Relaxed structures from a DFT study of CH3C(O)CHCHCHC adsorbed on Rh(211)

They can include metastable forms and reference structures, such as a clean host or a free molecule. Learned potentials proposed many of the starting structures, and made any amorphous part.

A slab (C6H6ORh72), relaxed in rev-vdW-DF2 with the first 36 atoms held:
85
Lattice="10.4379 0 0 -2.0876 10.227 0 0 0 25" pbc="T T F"
Rh 9.394 0.852 6
Rh 7.307 2.557 6
Rh 5.219 4.261 6
Rh 3.131 5.966 6
Rh 1.044 7.67 6
Rh -1.044 9.375 6
Rh 3.479 0 6.778
Rh 1.392 1.704 6.778
Rh -0.696 3.409 6.778
Rh 7.654 5.114 6.778
Rh 5.567 6.818 6.778
Rh 3.479 8.523 6.778
Rh 5.915 0.852 7.556
Rh 3.827 2.557 7.556
Rh 1.74 4.261 7.556
Rh -0.348 5.966 7.556
Rh 8.002 7.67 7.556
Rh 5.915 9.375 7.556
Rh 0 0 8.334
Rh 8.35 1.704 8.334
Rh 6.263 3.409 8.334
Rh 4.175 5.114 8.334
Rh 2.088 6.818 8.334
Rh 0 8.523 8.334
Rh 2.436 0.852 9.112
Rh 0.348 2.557 9.112
Rh 8.698 4.261 9.112
Rh 6.611 5.966 9.112
Rh 4.523 7.67 9.112
Rh 2.436 9.375 9.112
Rh 6.959 0 9.89
Rh 4.871 1.704 9.89
Rh 2.783 3.409 9.89
Rh 0.696 5.114 9.89
Rh -1.392 6.818 9.89
Rh 6.959 8.523 9.89
Rh 9.39 0.842 10.636
Rh 7.287 2.555 10.633
Rh 5.206 4.252 10.648
Rh 3.127 5.958 10.65
Rh -1.047 9.357 10.644
Rh 1.04 7.652 10.654
Rh 1.367 1.689 11.418
Rh 9.734 3.407 11.403
Rh 7.649 5.083 11.422
Rh 5.555 6.795 11.41
Rh 3.467 8.498 11.4
Rh 1.379 10.199 11.413
Rh 5.922 0.846 12.189
Rh 3.823 2.557 12.171
Rh 1.727 4.27 12.178
Rh -0.358 5.971 12.225
Rh 8.007 7.66 12.184
Rh 5.911 9.377 12.175
Rh 8.328 1.679 12.952
Rh 6.226 3.414 13.013
Rh 4.176 5.113 13.045
Rh 2.094 6.819 13.05
Rh 0.011 8.511 13.026
Rh -2.061 10.191 12.969
Rh 2.444 0.841 13.703
Rh 6.606 5.919 13.701
Rh 4.511 7.673 13.702
Rh 2.471 9.372 13.713
Rh 0.354 2.506 13.823
Rh 8.677 4.231 13.833
Rh 4.831 1.676 14.416
Rh 2.753 3.361 14.416
Rh 0.734 5.098 14.437
Rh 6.923 8.477 14.434
Rh 7.011 0.064 14.533
Rh 9.018 6.802 14.519
C 8.997 2.401 14.689
H 0.171 0.036 15.641
C 8.255 1.644 15.682
C 7.613 9.751 15.989
C 8.505 0.325 16.204
H 7.494 2.226 16.218
O -1.479 7.788 16.301
C 7.78 8.386 16.457
H 7.869 0.041 17.05
H 6.802 6.637 17.215
H 5.805 8.113 17.346
C 6.826 7.717 17.415
H 7.197 7.866 18.444

A slab (C6H6ORh72), relaxed in rev-vdW-DF2 with the first 36 atoms held:
85
Lattice="10.4379 0 0 -2.0876 10.227 0 0 0 25" pbc="T T F"
Rh 9.394 0.852 6
Rh 7.307 2.557 6
Rh 5.219 4.261 6
Rh 3.131 5.966 6
Rh 1.044 7.67 6
Rh -1.044 9.375 6
Rh 3.479 0 6.778
Rh 1.392 1.704 6.778
Rh -0.696 3.409 6.778
Rh 7.654 5.114 6.778
Rh 5.567 6.818 6.778
Rh 3.479 8.523 6.778
Rh 5.915 0.852 7.556
Rh 3.827 2.557 7.556
Rh 1.74 4.261 7.556
Rh -0.348 5.966 7.556
Rh 8.002 7.67 7.556
Rh 5.915 9.375 7.556
Rh 0 0 8.334
Rh 8.35 1.704 8.334
Rh 6.263 3.409 8.334
Rh 4.175 5.114 8.334
Rh 2.088 6.818 8.334
Rh 0 8.523 8.334
Rh 2.436 0.852 9.112
Rh 0.348 2.557 9.112
Rh 8.698 4.261 9.112
Rh 6.611 5.966 9.112
Rh 4.523 7.67 9.112
Rh 2.436 9.375 9.112
Rh 6.959 0 9.89
Rh 4.871 1.704 9.89
Rh 2.783 3.409 9.89
Rh 0.696 5.114 9.89
Rh -1.392 6.818 9.89
Rh 6.959 8.523 9.89
Rh 9.385 0.845 10.642
Rh 3.13 5.958 10.647
Rh 1.035 7.657 10.645
Rh -1.052 9.368 10.633
Rh 7.295 2.543 10.652
Rh 5.211 4.248 10.654
Rh 1.368 1.681 11.433
Rh 9.733 3.379 11.424
Rh 7.641 5.085 11.4
Rh 5.548 6.793 11.403
Rh 3.462 8.505 11.398
Rh 1.363 10.211 11.413
Rh 7.994 7.651 12.15
Rh 5.907 0.86 12.178
Rh 3.785 2.55 12.224
Rh 1.738 4.258 12.167
Rh -0.33 5.95 12.209
Rh 5.915 9.37 12.18
Rh 8.336 1.689 13.018
Rh 6.252 3.418 13.04
Rh 4.173 5.115 13.038
Rh 2.087 6.822 13.02
Rh 0.008 8.525 13.016
Rh -2.08 10.204 13.024
Rh 8.657 4.254 13.673
Rh 6.599 5.964 13.708
Rh 4.512 7.657 13.698
Rh 2.473 9.367 13.698
Rh 0.274 2.531 13.818
Rh 2.456 0.841 13.88
Rh 4.901 1.674 14.427
Rh 0.677 5.113 14.435
Rh 9.018 6.842 14.429
Rh 4.854 10.175 14.418
Rh 2.763 3.41 14.452
Rh 6.969 8.517 14.451
C -1.387 8.949 14.601
C -0.453 9.671 15.463
C 1.577 0.823 15.845
C 0.35 1.619 15.77
H 9.847 1.072 15.909
H 0.32 9.065 15.953
C 0.305 3.015 16.087
O 1.395 3.804 16.11
H 8.615 3.045 16.483
H 2.333 1.16 16.565
H 9.423 4.634 16.677
C 9.534 3.549 16.815
H 9.67 3.348 17.893

A slab (C6H6ORh72), relaxed in rev-vdW-DF2 with the first 36 atoms held:
85
Lattice="10.4379 0 0 -2.0876 10.227 0 0 0 25" pbc="T T F"
Rh 9.394 0.852 6
Rh 7.307 2.557 6
Rh 5.219 4.261 6
Rh 3.131 5.966 6
Rh 1.044 7.67 6
Rh -1.044 9.375 6
Rh 3.479 0 6.778
Rh 1.392 1.704 6.778
Rh -0.696 3.409 6.778
Rh 7.654 5.114 6.778
Rh 5.567 6.818 6.778
Rh 3.479 8.523 6.778
Rh 5.915 0.852 7.556
Rh 3.827 2.557 7.556
Rh 1.74 4.261 7.556
Rh -0.348 5.966 7.556
Rh 8.002 7.67 7.556
Rh 5.915 9.375 7.556
Rh 0 0 8.334
Rh 8.35 1.704 8.334
Rh 6.263 3.409 8.334
Rh 4.175 5.114 8.334
Rh 2.088 6.818 8.334
Rh 0 8.523 8.334
Rh 2.436 0.852 9.112
Rh 0.348 2.557 9.112
Rh 8.698 4.261 9.112
Rh 6.611 5.966 9.112
Rh 4.523 7.67 9.112
Rh 2.436 9.375 9.112
Rh 6.959 0 9.89
Rh 4.871 1.704 9.89
Rh 2.783 3.409 9.89
Rh 0.696 5.114 9.89
Rh -1.392 6.818 9.89
Rh 6.959 8.523 9.89
Rh 9.391 0.852 10.635
Rh 3.122 5.953 10.649
Rh 1.016 7.665 10.624
Rh -1.062 9.366 10.648
Rh 7.293 2.539 10.654
Rh 5.207 4.246 10.654
Rh 1.376 1.688 11.4
Rh 9.729 3.386 11.401
Rh 7.64 5.085 11.407
Rh 5.545 6.797 11.418
Rh 3.47 8.506 11.399
Rh 1.373 10.206 11.394
Rh 5.907 0.87 12.203
Rh 3.827 2.567 12.201
Rh 1.751 4.232 12.197
Rh -0.32 5.951 12.192
Rh 8.003 7.668 12.177
Rh 5.916 9.389 12.167
Rh 8.343 1.712 13.03
Rh 6.243 3.42 13.027
Rh 2.063 6.849 13.001
Rh -0.001 8.519 13.02
Rh 8.34 10.221 13.032
Rh 4.156 5.117 13.177
Rh 2.403 0.795 13.676
Rh 0.303 2.527 13.7
Rh 8.708 4.257 13.706
Rh 6.658 5.95 13.714
Rh 2.426 9.412 13.696
Rh 4.522 7.678 13.825
Rh 9.03 6.783 14.415
Rh 6.938 8.475 14.411
Rh 4.866 10.181 14.412
Rh 4.873 1.656 14.477
Rh 2.737 3.259 14.482
Rh 0.717 5.101 14.491
C 3.259 6.34 14.533
C 2.357 6.087 15.642
H 4.466 4.412 16.104
H 1.914 6.963 16.13
C 3.486 3.958 16.296
C 2.32 4.808 16.306
O 4.615 1.889 16.483
C 3.488 2.553 16.619
H 2.248 0.837 16.948
H 1.537 4.636 17.052
C 2.374 1.853 17.347
H 1.417 2.384 17.276
H 2.659 1.765 18.41

A slab (C6H6ORh72), relaxed in rev-vdW-DF2 with the first 36 atoms held:
85
Lattice="10.4379 0 0 -2.0876 10.227 0 0 0 25" pbc="T T F"
Rh 9.394 0.852 6
Rh 7.307 2.557 6
Rh 5.219 4.261 6
Rh 3.131 5.966 6
Rh 1.044 7.67 6
Rh -1.044 9.375 6
Rh 3.479 0 6.778
Rh 1.392 1.704 6.778
Rh -0.696 3.409 6.778
Rh 7.654 5.114 6.778
Rh 5.567 6.818 6.778
Rh 3.479 8.523 6.778
Rh 5.915 0.852 7.556
Rh 3.827 2.557 7.556
Rh 1.74 4.261 7.556
Rh -0.348 5.966 7.556
Rh 8.002 7.67 7.556
Rh 5.915 9.375 7.556
Rh 0 0 8.334
Rh 8.35 1.704 8.334
Rh 6.263 3.409 8.334
Rh 4.175 5.114 8.334
Rh 2.088 6.818 8.334
Rh 0 8.523 8.334
Rh 2.436 0.852 9.112
Rh 0.348 2.557 9.112
Rh 8.698 4.261 9.112
Rh 6.611 5.966 9.112
Rh 4.523 7.67 9.112
Rh 2.436 9.375 9.112
Rh 6.959 0 9.89
Rh 4.871 1.704 9.89
Rh 2.783 3.409 9.89
Rh 0.696 5.114 9.89
Rh -1.392 6.818 9.89
Rh 6.959 8.523 9.89
Rh 9.383 0.849 10.621
Rh 7.291 2.548 10.638
Rh 3.126 5.953 10.649
Rh 1.038 7.652 10.648
Rh -1.051 9.365 10.625
Rh 5.208 4.253 10.653
Rh 1.372 1.68 11.431
Rh 9.726 3.379 11.424
Rh 7.64 5.09 11.401
Rh 5.548 6.792 11.404
Rh 3.462 8.496 11.408
Rh 1.366 10.207 11.421
Rh 5.914 0.852 12.172
Rh 3.811 2.539 12.189
Rh 1.716 4.231 12.19
Rh -0.354 5.972 12.19
Rh 7.999 7.671 12.18
Rh 5.915 9.342 12.165
Rh 10.422 0.022 12.964
Rh 8.345 1.714 13.005
Rh 6.265 3.405 13.032
Rh 4.175 5.114 13.05
Rh 2.1 6.812 13.041
Rh -0.004 8.508 12.973
Rh 8.692 4.307 13.704
Rh 6.589 5.942 13.693
Rh 4.544 7.659 13.712
Rh 2.429 9.354 13.686
Rh 2.426 0.8 13.822
Rh 0.352 2.528 13.934
Rh 4.869 1.648 14.414
Rh 2.804 3.417 14.42
Rh 0.671 5.105 14.422
Rh 4.868 10.225 14.426
Rh 9.038 6.8 14.451
Rh 6.996 8.63 14.505
C 8.996 0.465 14.569
C 9.608 1.427 15.475
C 1.605 0.489 15.846
O -1.615 8.537 15.818
C 0.53 1.496 15.893
H 8.914 2.106 15.987
C -0.572 9.28 15.996
H 0.74 7.574 16.179
H 2.485 0.849 16.395
H 1.556 9.15 16.427
H 0.728 2.285 16.629
C 0.627 8.587 16.594
H 0.458 8.495 17.683

A slab (C6H6ORh72), relaxed in rev-vdW-DF2 with the first 36 atoms held:
85
Lattice="10.4379 0 0 -2.0876 10.227 0 0 0 25" pbc="T T F"
Rh 9.394 0.852 6
Rh 7.307 2.557 6
Rh 5.219 4.261 6
Rh 3.131 5.966 6
Rh 1.044 7.67 6
Rh -1.044 9.375 6
Rh 3.479 0 6.778
Rh 1.392 1.704 6.778
Rh -0.696 3.409 6.778
Rh 7.654 5.114 6.778
Rh 5.567 6.818 6.778
Rh 3.479 8.523 6.778
Rh 5.915 0.852 7.556
Rh 3.827 2.557 7.556
Rh 1.74 4.261 7.556
Rh -0.348 5.966 7.556
Rh 8.002 7.67 7.556
Rh 5.915 9.375 7.556
Rh 0 0 8.334
Rh 8.35 1.704 8.334
Rh 6.263 3.409 8.334
Rh 4.175 5.114 8.334
Rh 2.088 6.818 8.334
Rh 0 8.523 8.334
Rh 2.436 0.852 9.112
Rh 0.348 2.557 9.112
Rh 8.698 4.261 9.112
Rh 6.611 5.966 9.112
Rh 4.523 7.67 9.112
Rh 2.436 9.375 9.112
Rh 6.959 0 9.89
Rh 4.871 1.704 9.89
Rh 2.783 3.409 9.89
Rh 0.696 5.114 9.89
Rh -1.392 6.818 9.89
Rh 6.959 8.523 9.89
Rh 7.285 2.546 10.649
Rh 5.202 4.253 10.644
Rh 1.039 7.667 10.647
Rh 9.384 0.839 10.658
Rh 3.125 5.962 10.65
Rh -1.052 9.358 10.651
Rh 1.364 1.685 11.414
Rh 9.737 3.401 11.389
Rh 7.64 5.082 11.402
Rh 5.55 6.8 11.404
Rh 3.464 8.503 11.396
Rh 1.378 10.207 11.405
Rh 5.926 0.829 12.216
Rh 3.823 2.553 12.174
Rh 1.731 4.267 12.175
Rh -0.335 5.969 12.166
Rh 7.994 7.669 12.192
Rh 5.923 9.365 12.206
Rh 8.326 1.69 12.986
Rh 6.22 3.425 13.009
Rh 4.162 5.115 13.041
Rh 2.09 6.828 13.049
Rh -0.006 8.52 13.034
Rh -2.078 10.191 13.02
Rh 2.419 0.84 13.706
Rh 6.603 5.938 13.689
Rh 4.502 7.671 13.686
Rh 2.422 9.37 13.701
Rh 0.361 2.528 13.823
Rh 8.679 4.299 13.777
Rh 4.805 1.678 14.416
Rh 2.755 3.366 14.418
Rh 0.714 5.13 14.428
Rh 9.04 6.77 14.411
Rh 6.961 8.416 14.469
Rh 6.944 0.009 14.557
C 9.008 2.576 14.678
C 8.147 1.901 15.601
H 9.361 0.148 15.957
H 7.28 2.466 15.967
C 8.359 0.58 16.08
O 6.395 8.014 16.454
C 5.235 10.065 16.742
C 5.416 8.658 16.962
H 4.029 7.056 17.201
H 6.52 0.35 17.278
C 4.448 7.879 17.802
H 3.633 8.505 18.184
H 4.987 7.422 18.646
